Relaxed point defects in Fe5Co4 (I4/mmm)

Each is one defect in a periodic cell, named by the atoms that it adds and removes. Nearby atoms may have rearranged, and its site needn't be the most stable one. Unless it was free, the lattice is the bulk crystal's, which may come from another functional.

One interstitial H atom (Co20Fe25H, net moment 109.2 μB), relaxed in r2SCAN with the lattice free:
46
Lattice="0 -8.5454 0 -4.2727 4.2727 7.1048 -17.0908 17.0908 14.2096" pbc="T T T"
Co -1.423 -7.121 1.417
Fe -1.448 -4.274 1.42
Co -1.423 -1.428 1.417
Co -2.849 -2.843 2.833
Fe -2.817 -0.002 2.836
Co -2.849 2.84 2.833
Fe -4.269 -4.274 4.26
Fe -4.269 -1.453 4.258
Fe -4.269 1.449 4.258
Co -5.69 -2.843 5.682
Fe -5.72 -0.002 5.681
Co -5.69 2.84 5.682
Co -7.11 -1.422 7.107
Co -7.11 1.418 7.107
Fe -7.08 4.271 7.108
Fe -8.542 -0.002 8.522
Fe -8.542 2.819 8.52
Fe -8.542 5.723 8.52
Co -9.962 1.43 9.937
Fe -9.994 4.271 9.94
Co -9.962 7.113 9.937
Fe -11.307 8.544 11.337
Co -11.383 2.85 11.362
Co -11.383 5.692 11.362
H -12.814 8.544 12.074
Fe -12.814 4.271 12.785
Fe -12.814 7.037 12.811
Fe -12.814 10.051 12.811
Fe -14.276 8.544 14.213
Fe -17.087 11.364 14.208
Co -14.246 11.396 14.211
Co -14.246 14.237 14.211
Fe -17.087 14.269 14.208
Co -15.661 7.117 15.627
Co -15.661 9.97 15.627
Fe -15.636 12.816 15.629
Fe -17.087 8.544 17.049
Fe -17.087 11.355 17.04
Fe -17.087 14.278 17.04
Fe -18.594 12.816 18.442
Co -18.518 15.668 18.467
Co -18.518 18.51 18.467
Co -19.939 14.247 19.891
Fe -19.909 17.089 19.891
Co -19.939 19.931 19.891
Fe -21.36 12.816 21.31
